Relaxed point defects in Sr4Zr3O10 (Pbca)

Each is one defect in a periodic cell, named by the atoms that it adds and removes. Nearby atoms may have rearranged, and its site needn't be the most stable one. Unless it was free, the lattice is the bulk crystal's, which may come from another functional.

Sr in place of one Zr atom (O160Sr65Zr47, charge -1, atomic moments summing to 0.8 μB), loosely relaxed in r2SCAN:
272
Lattice="0 11.6633 0 -11.6338 5.8316 0 0 0 29.1255" pbc="T T T"
Zr -8.739 8.749 0.02
Zr -8.743 14.587 0.002
O -1.252 1.666 0.315
O -7.487 4.586 0.258
O -1.671 4.6 0.269
O -7.072 7.506 0.276
O -1.238 7.529 0.268
O -7.492 10.421 0.315
O -1.675 10.422 0.303
O -7.073 13.334 0.301
O -11.032 5.603 1.909
O -3.379 2.912 1.998
Sr -0.015 3.144 2.013
O -5.482 5.746 2.02
Sr -8.602 6.001 2.02
Sr -2.939 5.967 2.032
O -3.371 8.534 2.002
Sr -0.056 8.927 2.039
O -5.366 11.544 2.009
O -11.258 11.587 2.033
Sr -2.867 11.902 2.043
Sr -5.877 3.104 2.06
O -9.144 8.57 2.079
Sr -5.876 8.906 2.056
Sr -8.729 11.855 2.056
O -9.15 14.51 2.059
O -1.277 1.909 3.709
O -1.885 10.385 3.738
O -7.511 4.586 3.844
O -1.73 4.685 3.837
O -7.068 7.518 3.845
O -1.222 7.536 3.835
O -7.495 10.472 3.768
O -7.037 13.312 3.796
Zr -2.928 2.943 4.085
Sr -11.601 5.849 4.148
Zr -5.826 5.827 4.128
Zr -0.005 5.831 4.111
Zr -2.94 8.727 4.07
Zr -5.812 11.647 4.059
Zr -8.73 8.764 4.214
Zr -8.739 14.55 4.17
O -4.652 4.155 4.311
O -4.162 7.019 4.336
O -4.656 9.922 4.314
O -10.429 9.995 4.323
O -9.949 12.861 4.338
O -4.127 12.897 4.284
O -10.266 15.691 4.768
O -9.842 7.246 4.875
Sr -0.119 2.838 5.974
Sr -8.615 5.544 6.048
Sr -2.889 5.684 5.986
Sr -0.131 8.488 6.04
Sr -5.812 8.568 6.011
Sr -3.058 11.415 5.964
Sr -8.556 11.613 5.999
Sr -5.767 14.359 5.99
O -2.662 3.096 6.162
O -6.145 5.94 6.195
O -0.37 5.923 6.181
O -2.645 8.816 6.17
O -8.192 9.141 6.212
O -5.999 11.761 6.155
O -8.193 14.46 6.213
O -0.698 11.994 6.471
O -5.418 3.024 8.415
O -9.066 5.921 8.413
O -3.266 5.966 8.409
O -11.265 8.889 8.397
O -5.433 8.857 8.418
O -9.072 11.782 8.409
O -3.29 11.755 8.406
O -11.254 14.683 8.413
Sr -2.929 2.71 8.541
Sr -8.77 8.589 8.496
Sr -5.74 5.645 8.569
Sr -2.958 8.583 8.575
Sr -11.561 11.487 8.563
Sr -5.777 11.467 8.564
Sr -8.754 14.386 8.561
Sr -11.536 17.317 8.682
O -1.248 1.248 10.198
O -7.469 4.146 10.195
O -1.665 4.152 10.184
O -7.036 7.059 10.195
O -1.227 7.064 10.197
O -7.488 9.969 10.181
O -1.642 9.995 10.196
O -7.046 12.894 10.198
Zr -8.688 5.817 10.449
Zr -2.893 5.817 10.441
Zr -11.632 8.741 10.436
Zr -5.817 8.731 10.447
Zr -8.708 11.643 10.445
Zr -2.9 11.647 10.45
Zr -5.805 14.561 10.439
Zr -11.627 14.551 10.453
O -9.986 7.466 10.74
O -4.554 4.572 10.765
O -4.15 7.49 10.769
O -10.377 10.402 10.765
O -4.56 10.403 10.767
O -9.967 13.31 10.77
O -4.148 13.315 10.772
O -10.362 16.225 10.774
O -0.407 2.812 12.516
Sr -2.925 3.082 12.518
O -8.292 5.732 12.523
O -2.481 5.723 12.521
Sr -11.6 5.997 12.529
Sr -5.774 5.995 12.522
O -6.238 8.638 12.522
O -0.416 8.636 12.523
Sr -8.753 8.906 12.51
Sr -2.929 8.91 12.526
O -8.294 11.543 12.52
O -2.482 11.547 12.522
Sr -11.601 11.826 12.524
Sr -5.783 11.835 12.522
O -6.227 14.474 12.521
Sr -8.742 14.747 12.517
O -4.567 4.583 14.258
O -9.964 7.497 14.251
O -4.148 7.497 14.254
O -10.385 10.413 14.256
O -4.57 10.414 14.255
O -9.962 13.329 14.25
O -4.145 13.329 14.252
O -10.384 16.245 14.255
Zr -5.811 2.913 14.562
Zr -8.719 5.829 14.567
Zr -2.902 5.828 14.564
Zr -11.628 8.745 14.563
Zr -5.815 8.744 14.564
Zr -8.72 11.658 14.563
Zr -2.905 11.659 14.564
Zr -11.626 14.575 14.565
O -1.239 1.243 14.87
O -7.475 4.16 14.876
O -1.658 4.159 14.875
O -7.058 7.077 14.882
O -1.239 7.076 14.876
O -7.475 9.992 14.882
O -1.658 9.991 14.878
O -7.057 12.907 14.872
Sr -2.877 2.744 16.601
O -5.394 3.014 16.612
Sr -5.838 5.658 16.603
Sr -0.024 5.658 16.603
O -9.144 5.932 16.613
O -3.322 5.931 16.613
Sr -8.695 8.574 16.603
Sr -2.877 8.573 16.602
O -11.212 8.845 16.611
O -5.392 8.847 16.613
Sr -5.842 11.49 16.601
Sr -0.026 11.489 16.602
O -9.141 11.765 16.611
O -3.324 11.764 16.612
Sr -8.693 14.405 16.601
O -11.209 14.676 16.613
O -1.251 1.254 18.371
O -7.469 4.171 18.371
O -1.653 4.17 18.371
O -7.068 7.086 18.369
O -1.251 7.086 18.371
O -7.47 10.002 18.37
O -1.652 10.002 18.37
O -7.068 12.917 18.369
Zr -5.807 2.921 18.686
Zr -8.731 5.838 18.687
Zr -2.913 5.838 18.687
Zr -11.624 8.752 18.687
Zr -5.808 8.753 18.686
Zr -8.73 11.669 18.686
Zr -2.914 11.669 18.687
Zr -11.624 14.584 18.688
O -4.569 4.582 18.941
O -9.968 7.498 18.943
O -4.152 7.497 18.943
O -10.387 10.414 18.939
O -4.569 10.414 18.942
O -9.968 13.329 18.943
O -4.151 13.33 18.942
O -10.386 16.245 18.942
Sr -0.052 0.168 20.567
Sr -2.853 3.082 20.568
Sr -5.871 6.001 20.564
Sr -0.052 6 20.566
Sr -8.671 8.915 20.569
Sr -2.854 8.914 20.568
Sr -5.869 11.831 20.566
Sr -8.672 14.747 20.569
O -0.363 2.803 20.731
O -8.358 5.717 20.732
O -2.54 5.715 20.731
O -6.183 8.634 20.729
O -0.364 8.634 20.731
O -8.357 11.546 20.729
O -2.541 11.548 20.732
O -6.183 14.464 20.729
O -3.286 2.801 22.941
O -11.262 5.714 22.937
O -5.46 5.716 22.94
O -9.087 8.64 22.947
O -3.284 8.627 22.939
O -11.264 11.543 22.939
O -5.454 11.545 22.941
O -9.091 14.454 22.942
Sr -5.766 3.084 23.131
Sr -8.783 6.005 23.134
Sr -2.973 5.999 23.129
Sr -11.571 8.911 23.132
Sr -5.767 8.914 23.132
Sr -8.78 11.829 23.131
Sr -2.97 11.832 23.132
Sr -11.575 14.745 23.132
O -1.258 1.656 24.709
O -7.478 4.573 24.726
O -1.662 4.576 24.721
O -7.073 7.495 24.731
O -1.256 7.489 24.726
O -7.476 10.408 24.731
O -1.656 10.401 24.713
O -7.068 13.322 24.724
Zr -0.015 0.008 24.994
Zr -2.901 2.92 24.999
Zr -5.831 5.838 24.999
Zr -0.011 5.836 24.993
Zr -8.719 8.757 25.012
Zr -2.905 8.755 24.998
Zr -5.83 11.671 25
Zr -8.718 14.582 25.003
O -4.566 4.171 25.3
O -9.985 7.089 25.294
O -4.167 7.085 25.292
O -10.388 10 25.3
O -4.567 10.002 25.297
O -9.984 12.915 25.294
O -4.166 12.918 25.302
O -10.38 15.835 25.291
O -6.263 5.943 27.047
O -0.438 11.766 27.044
O -2.479 3.014 27.053
Sr -8.768 5.653 27.084
Sr -2.934 5.663 27.077
O -0.414 5.933 27.057
Sr -11.595 8.584 27.099
Sr -5.803 8.586 27.088
O -8.32 8.874 27.074
O -2.496 8.852 27.054
Sr -8.761 11.503 27.102
Sr -2.945 11.495 27.093
O -6.244 11.761 27.062
Sr -11.62 14.411 27.072
Sr -5.797 14.407 27.09
O -8.304 14.651 27.06
O -9.998 7.12 28.737
O -10.375 15.832 28.704
O -4.562 4.195 28.758
O -4.172 7.089 28.755
O -10.387 10.017 28.833
O -4.571 10.008 28.779
O -9.98 12.924 28.811
O -4.174 12.935 28.783
Zr -2.917 2.925 29.111
Zr -11.622 5.829 29.109
Zr -5.816 5.837 29.091
Zr -0.016 5.855 29.116
Zr -2.924 8.753 29.119
Zr -5.826 11.666 29.122

Zr in place of one O atom (O159Sr64Zr49, charge +2), loosely relaxed in r2SCAN:
272
Lattice="0 11.6633 0 -11.6338 5.8316 0 0 0 29.1255" pbc="T T T"
Zr -8.738 14.56 -0.002
O -1.258 1.656 0.317
O -7.492 4.554 0.31
O -1.654 4.561 0.342
O -7.079 7.475 0.337
O -1.265 7.479 0.306
O -7.463 10.387 0.33
O -1.669 10.414 0.268
O -7.079 13.306 0.299
Sr -5.863 3.042 2.006
Sr -0.056 3.085 2.022
O -5.408 5.645 2.026
O -11.25 5.734 2.03
Sr -8.727 5.987 2.002
Sr -2.909 6.018 1.975
O -9.186 8.662 2.041
O -3.295 8.71 2.007
Sr -5.828 8.907 2.025
Sr -0.029 8.882 2.006
Sr -8.693 11.799 2.008
Sr -2.882 11.827 1.98
O -3.313 2.798 2.093
O -11.235 11.617 2.113
O -5.397 11.62 2.064
O -9.161 14.393 2.062
O -7.496 4.553 3.801
O -1.702 4.631 3.774
O -7.145 7.448 3.75
O -7.444 10.377 3.825
O -1.676 10.423 3.789
O -7.113 13.31 3.833
O -1.261 1.67 3.902
O -1.318 7.473 3.911
Zr -5.868 5.819 4.049
Zr -2.944 8.806 4.04
Zr -2.911 2.965 4.107
Zr -0.023 5.813 4.141
Zr -8.732 8.741 4.067
Zr -5.809 11.695 4.137
Zr -8.775 14.546 4.138
Zr -11.628 17.456 4.069
O -4.315 7.232 4.162
O -10.424 15.795 4.281
O -4.533 4.24 4.434
O -9.994 7.066 4.362
O -10.4 10.006 4.411
O -4.532 10.088 4.375
O -4.188 13.021 4.543
O -10.072 12.934 4.595
Sr -3.053 6.009 5.77
Sr -11.475 8.352 5.936
Sr -8.627 5.698 5.978
Sr -5.869 8.632 5.953
Sr -0.111 8.717 5.99
Sr -8.668 11.417 6.024
Sr -2.861 11.457 6.003
Sr -5.91 14.45 5.978
O -6.082 5.999 6.148
O -8.389 8.764 6.141
O -2.664 8.777 6.145
O -2.369 3.26 6.24
O -0.328 11.573 6.158
O -6.205 11.715 6.172
O -8.357 14.804 6.153
O -0.59 5.779 6.317
Zr -1.437 4.356 7.692
O -3.075 5.902 8.276
O -5.606 2.93 8.406
O -9.055 5.864 8.371
O -5.505 8.847 8.382
O -3.309 11.666 8.421
O -8.77 11.907 8.419
O -11.221 14.612 8.4
Sr -8.63 8.56 8.548
Sr -8.672 14.512 8.536
Sr -5.677 5.654 8.553
Sr -2.977 8.636 8.57
Sr -5.846 11.484 8.567
Sr -11.596 17.359 8.601
Sr -3.159 2.43 8.737
Sr -11.168 12.048 8.731
O -1.553 4.258 9.828
O -7.039 7.048 10.139
O -1.603 10.026 10.131
O -7.468 9.959 10.234
O -1.31 1.277 10.329
O -7.465 4.169 10.269
O -1.253 7.155 10.259
Zr -8.696 5.834 10.425
Zr -2.84 5.834 10.448
Zr -11.625 8.785 10.391
O -6.962 12.86 10.375
O -9.981 7.551 10.532
Zr -5.815 8.712 10.459
Zr -2.894 11.59 10.525
Zr -8.626 11.663 10.521
Zr -11.61 14.64 10.499
Zr -5.836 14.565 10.509
O -4.452 4.495 10.642
O -4.157 7.414 10.654
O -10.36 10.462 10.686
O -9.951 13.322 10.726
O -4.527 10.315 10.804
O -4.182 13.253 10.819
O -10.382 16.292 10.768
O -0.395 2.945 12.447
O -2.451 5.635 12.46
O -8.343 5.816 12.502
Sr -5.801 5.934 12.54
O -6.229 8.562 12.512
O -0.389 8.684 12.526
Sr -8.745 8.89 12.522
O -6.208 14.568 12.549
Sr -2.931 3.027 12.608
Sr -11.62 6.033 12.554
Sr -2.926 8.864 12.558
O -2.485 11.448 12.551
O -8.286 11.523 12.556
Sr -11.562 11.834 12.562
Sr -5.762 11.825 12.57
Sr -8.74 14.78 12.566
O -4.157 7.446 14.216
O -9.992 7.498 14.222
O -9.957 13.324 14.248
O -4.539 4.553 14.253
O -10.379 10.419 14.284
O -4.557 10.367 14.271
O -4.174 13.285 14.258
O -10.383 16.246 14.256
Zr -5.811 2.913 14.607
Zr -8.732 5.841 14.582
Zr -2.898 5.811 14.575
Zr -5.815 8.716 14.574
Zr -11.624 8.762 14.564
Zr -2.907 11.624 14.598
Zr -8.712 11.655 14.6
Zr -11.615 14.579 14.592
O -1.247 1.246 14.793
O -1.228 7.058 14.821
O -1.672 4.138 14.864
O -7.488 4.165 14.856
O -7.063 7.062 14.89
O -7.466 9.977 14.875
O -1.651 9.975 14.921
O -7.051 12.909 14.889
Sr -2.871 2.744 16.629
O -5.389 3.04 16.627
Sr -5.83 5.68 16.633
Sr -0.022 5.666 16.622
O -3.297 5.926 16.601
O -9.158 5.952 16.612
Sr -8.699 8.587 16.628
Sr -2.875 8.569 16.638
O -11.234 8.83 16.599
O -5.39 8.805 16.613
Sr -5.835 11.475 16.627
Sr -0.036 11.503 16.616
O -9.135 11.761 16.626
O -3.31 11.763 16.624
Sr -8.688 14.41 16.628
O -11.202 14.656 16.621
O -1.254 1.258 18.384
O -7.465 4.179 18.38
O -1.648 4.171 18.378
O -7.075 7.09 18.385
O -1.251 7.089 18.382
O -7.456 10.007 18.376
O -1.645 10.003 18.387
O -7.066 12.922 18.381
Zr -5.806 2.923 18.704
Zr -8.734 5.839 18.691
Zr -2.907 5.833 18.701
Zr -5.805 8.747 18.695
Zr -11.623 8.753 18.696
Zr -8.724 11.67 18.703
Zr -2.91 11.667 18.706
Zr -11.62 14.583 18.701
O -4.563 4.583 18.95
O -9.971 7.5 18.942
O -4.148 7.49 18.939
O -10.381 10.41 18.932
O -4.565 10.408 18.934
O -4.153 13.327 18.948
O -10.384 16.244 18.937
O -9.964 13.327 18.956
Sr -0.047 0.162 20.564
Sr -2.85 3.08 20.569
Sr -5.875 5.99 20.567
Sr -0.043 5.99 20.568
Sr -8.664 8.905 20.565
Sr -2.85 8.904 20.566
Sr -5.866 11.821 20.565
Sr -8.672 14.753 20.571
O -0.359 2.803 20.736
O -8.369 5.725 20.737
O -2.533 5.717 20.737
O -6.172 8.625 20.737
O -0.357 8.628 20.741
O -8.355 11.536 20.742
O -2.542 11.548 20.744
O -6.181 14.469 20.743
O -11.263 5.721 22.949
O -3.278 8.618 22.947
O -3.272 2.808 22.957
O -5.463 5.71 22.956
O -9.08 8.634 22.955
O -11.272 11.539 22.958
O -5.458 11.554 22.955
O -9.088 14.454 22.955
Sr -5.765 3.075 23.132
Sr -8.776 5.995 23.13
Sr -2.967 5.984 23.127
Sr -11.575 8.908 23.127
Sr -5.767 8.912 23.127
Sr -8.779 11.818 23.129
Sr -2.967 11.829 23.129
Sr -11.578 14.741 23.128
O -1.252 1.663 24.743
O -1.249 7.49 24.747
O -1.66 10.408 24.734
O -7.482 4.575 24.758
O -1.666 4.579 24.759
O -7.064 7.496 24.756
O -7.477 10.41 24.756
O -7.067 13.325 24.757
Zr -0.008 0.006 24.988
Zr -2.904 2.921 24.999
Zr -5.827 5.834 24.997
Zr -0.01 5.832 24.997
Zr -8.72 8.752 24.999
Zr -2.903 8.751 24.983
Zr -5.825 11.666 24.999
Zr -8.723 14.58 24.997
O -4.561 4.173 25.32
O -9.982 7.089 25.308
O -4.17 7.088 25.309
O -10.379 10.002 25.313
O -4.559 10.004 25.309
O -9.99 12.918 25.313
O -4.168 12.923 25.311
O -10.38 15.836 25.311
O -2.489 3.011 27.087
Sr -8.762 5.646 27.065
Sr -2.944 5.664 27.064
O -6.244 5.922 27.077
O -0.418 5.914 27.09
Sr -11.602 8.584 27.072
Sr -5.797 8.579 27.064
O -2.488 8.839 27.057
O -8.317 8.855 27.083
Sr -8.75 11.504 27.071
Sr -2.938 11.499 27.064
O -6.226 11.761 27.081
O -0.417 11.77 27.064
Sr -11.601 14.402 27.065
Sr -5.806 14.407 27.071
O -8.333 14.657 27.081
O -4.574 4.146 28.816
O -9.967 7.064 28.813
O -4.164 7.069 28.831
O -4.582 9.985 28.814
O -9.981 12.888 28.825
O -4.146 12.9 28.84
O -10.406 15.805 28.84
O -10.399 9.988 28.854
Zr -2.91 2.911 29.107
Zr -5.834 5.814 29.108
Zr -0.008 5.824 29.119
Zr -8.726 8.735 29.113
Zr -2.908 8.749 29.078
Zr -5.818 11.653 29.118
Zr -0.01 11.658 29.093

Zr in place of one O atom (O159Sr64Zr49, charge +4), loosely relaxed in r2SCAN:
272
Lattice="0 11.6633 0 -11.6338 5.8316 0 0 0 29.1255" pbc="T T T"
O -1.28 1.646 0.318
O -7.489 4.542 0.32
O -1.274 7.465 0.318
O -7.444 10.378 0.329
O -1.655 10.402 0.256
O -7.099 13.291 0.301
O -1.645 4.549 0.374
O -7.088 7.465 0.351
Sr -2.922 6.026 1.949
Sr -2.88 11.805 1.935
Sr -5.892 3.04 1.974
Sr -0.038 3.051 1.976
O -5.406 5.623 2.031
O -11.282 5.776 2.036
Sr -8.744 5.993 1.983
O -9.183 8.69 2.042
O -3.27 8.744 2.004
Sr -5.819 8.905 2.01
Sr -0.036 8.911 1.97
Sr -8.666 11.8 1.974
O -3.323 2.816 2.107
O -11.229 11.628 2.108
O -5.394 11.64 2.067
O -9.173 14.39 2.069
O -7.498 4.549 3.803
O -7.163 7.445 3.751
O -7.422 10.379 3.835
O -1.674 10.439 3.806
O -7.134 13.306 3.849
O -1.693 4.637 3.893
O -1.275 1.703 3.963
Zr -5.888 5.827 4.033
O -1.34 7.455 3.956
Zr -2.949 8.835 4.022
Zr -2.938 2.969 4.055
O -4.357 7.281 4.11
Zr -8.723 8.757 4.054
Zr -11.626 11.668 4.058
Zr -5.798 11.714 4.129
Zr -8.789 14.557 4.131
Zr -11.63 17.47 4.07
O -10.001 7.089 4.345
O -10.43 15.82 4.29
O -10.39 10.042 4.412
O -4.509 10.123 4.389
O -4.502 4.279 4.48
O -10.103 12.958 4.63
O -4.196 13.061 4.583
Sr -3.104 6.086 5.677
Sr -11.455 8.39 5.864
Sr -5.885 8.658 5.944
Sr -8.632 5.719 5.974
Sr -0.113 8.729 5.989
Sr -8.627 11.452 5.994
Sr -2.87 11.458 5.994
Sr -5.929 14.474 5.972
O -6.077 6.024 6.14
O -2.683 8.749 6.148
O -8.429 8.786 6.148
O -0.33 11.629 6.175
O -6.188 11.718 6.17
O -8.368 14.817 6.154
O -2.355 3.239 6.447
O -0.546 5.782 6.452
Zr -1.539 4.557 7.625
O -3.112 5.799 8.215
O -5.633 2.917 8.416
O -9.037 5.873 8.38
O -5.531 8.835 8.385
O -3.334 11.65 8.416
O -8.726 11.861 8.414
O -11.192 14.595 8.405
Sr -8.643 14.52 8.538
Sr -5.711 5.674 8.56
Sr -8.616 8.56 8.568
Sr -3.005 8.67 8.575
Sr -5.875 11.475 8.564
Sr -11.552 17.307 8.594
Sr -3.258 2.396 8.698
Sr -11.076 12.072 8.739
O -1.622 4.189 9.757
O -1.307 1.319 10.127
O -1.592 10.024 10.125
O -7.056 7.058 10.158
O -1.25 7.109 10.177
O -7.465 4.178 10.278
O -7.459 9.946 10.263
Zr -8.703 5.835 10.447
O -6.974 12.857 10.392
Zr -0.023 2.959 10.468
Zr -2.834 5.813 10.499
Zr -5.808 8.703 10.473
Zr -8.603 11.648 10.544
Zr -2.887 11.586 10.521
Zr -11.615 14.627 10.512
Zr -5.847 14.57 10.536
O -4.144 7.384 10.608
O -10.021 7.54 10.552
O -10.392 10.447 10.608
O -4.461 4.493 10.656
O -9.958 13.293 10.723
O -4.491 10.298 10.798
O -4.186 13.245 10.813
O -10.38 16.265 10.769
O -0.421 2.915 12.438
O -2.419 5.62 12.452
O -8.357 5.821 12.509
O -6.193 8.548 12.512
O -0.399 8.643 12.516
O -2.444 11.513 12.522
Sr -2.965 3.006 12.64
Sr -5.818 5.922 12.576
Sr -11.58 6.002 12.598
Sr -8.702 8.85 12.57
Sr -2.93 8.878 12.594
O -8.306 11.488 12.555
Sr -11.532 11.838 12.592
Sr -5.764 11.812 12.591
O -6.211 14.559 12.557
Sr -8.741 14.769 12.587
O -4.52 4.524 14.239
O -4.152 7.42 14.212
O -10.008 7.469 14.218
O -4.521 10.341 14.236
O -9.964 13.293 14.239
O -10.367 10.382 14.27
O -4.191 13.255 14.26
O -10.364 16.21 14.25
Zr -8.729 5.829 14.606
Zr -2.893 5.796 14.6
Zr -11.617 8.748 14.607
Zr -5.793 8.706 14.591
Zr -8.71 11.636 14.62
Zr -2.897 11.623 14.605
Zr -11.611 14.558 14.604
Zr -5.813 14.564 14.626
O -1.238 1.233 14.801
O -1.22 7.037 14.819
O -1.669 4.119 14.862
O -7.482 4.157 14.857
O -7.057 7.054 14.875
O -7.453 9.961 14.864
O -1.649 9.959 14.88
O -7.055 12.893 14.879
O -5.387 3.031 16.628
O -9.157 5.949 16.615
O -3.293 5.914 16.602
O -11.223 8.827 16.607
O -5.377 8.805 16.611
Sr -5.828 11.478 16.647
Sr -0.034 11.493 16.641
O -9.135 11.741 16.627
O -3.297 11.747 16.615
Sr -8.689 14.405 16.648
O -11.21 14.644 16.617
Sr -2.871 2.742 16.656
Sr -5.828 5.677 16.654
Sr -0.02 5.667 16.652
Sr -8.686 8.586 16.652
Sr -2.862 8.569 16.655
O -1.256 1.261 18.381
O -7.457 4.182 18.378
O -1.637 4.175 18.382
O -7.078 7.096 18.381
O -1.256 7.092 18.385
O -7.444 10.011 18.375
O -1.634 10.008 18.385
O -7.069 12.925 18.376
Zr -5.807 2.92 18.712
Zr -8.729 5.837 18.703
Zr -2.904 5.829 18.715
Zr -11.621 8.749 18.716
Zr -5.799 8.745 18.704
Zr -8.719 11.665 18.715
Zr -2.905 11.664 18.713
Zr -11.618 14.579 18.712
O -4.56 4.579 18.946
O -9.969 7.496 18.945
O -4.146 7.486 18.934
O -10.375 10.404 18.938
O -4.559 10.406 18.928
O -9.962 13.322 18.946
O -4.151 13.323 18.936
O -10.379 16.238 18.93
Sr -0.045 0.154 20.567
Sr -2.853 3.072 20.573
Sr -5.872 5.986 20.57
Sr -0.042 5.987 20.573
Sr -8.657 8.901 20.569
Sr -2.848 8.901 20.567
Sr -5.86 11.818 20.567
Sr -8.669 14.745 20.573
O -0.362 2.797 20.741
O -8.366 5.72 20.738
O -2.534 5.712 20.74
O -6.163 8.625 20.737
O -0.351 8.628 20.742
O -8.35 11.536 20.743
O -2.543 11.547 20.743
O -6.176 14.464 20.742
O -11.261 5.724 22.946
O -3.278 8.625 22.941
O -3.279 2.809 22.955
O -5.47 5.709 22.954
O -9.074 8.64 22.954
O -11.264 11.542 22.954
O -5.46 11.561 22.955
O -9.081 14.459 22.956
Sr -5.77 3.073 23.132
Sr -8.773 5.995 23.13
Sr -2.973 5.985 23.124
Sr -11.569 8.905 23.126
Sr -5.767 8.912 23.128
Sr -8.772 11.82 23.129
Sr -2.967 11.83 23.127
Sr -11.573 14.741 23.127
O -1.254 1.667 24.742
O -1.662 4.58 24.747
O -1.252 7.491 24.74
O -1.657 10.411 24.738
O -7.481 4.578 24.768
O -7.066 7.499 24.761
O -7.471 10.414 24.763
O -7.07 13.328 24.768
Zr -0.006 0.012 24.977
Zr -2.905 2.927 24.984
Zr -5.828 5.838 24.99
Zr -0.01 5.837 24.98
Zr -8.718 8.758 24.991
Zr -2.903 8.755 24.97
Zr -5.82 11.673 24.993
Zr -8.726 14.585 24.992
O -4.554 4.186 25.319
O -9.987 7.102 25.306
O -4.178 7.1 25.302
O -10.371 10.016 25.311
O -4.55 10.016 25.308
O -10 12.93 25.316
O -4.169 12.935 25.315
O -10.376 15.847 25.309
Sr -8.759 5.661 27.05
Sr -2.962 5.679 27.039
Sr -11.592 8.591 27.045
Sr -5.797 8.591 27.048
Sr -2.937 11.502 27.045
Sr -11.599 14.414 27.045
O -2.48 3.027 27.084
O -6.238 5.927 27.081
O -0.434 5.911 27.084
O -2.489 8.827 27.052
O -8.319 8.855 27.083
Sr -8.743 11.515 27.051
O -6.22 11.766 27.082
O -0.414 11.779 27.061
Sr -5.814 14.42 27.051
O -8.344 14.666 27.086
O -4.576 4.146 28.817
O -9.969 7.069 28.828
O -4.573 9.99 28.819
O -9.991 12.887 28.822
O -4.142 12.907 28.847
O -4.165 7.067 28.858
O -10.402 9.988 28.86
O -10.414 15.808 28.864
Zr -2.909 2.92 29.075
Zr -5.842 5.814 29.103
Zr -0.017 5.822 29.081
Zr -8.719 8.741 29.101
Zr -2.904 8.747 29.059
Zr -5.813 11.657 29.103
Zr -0.013 11.666 29.074
Zr -8.746 14.561 29.114
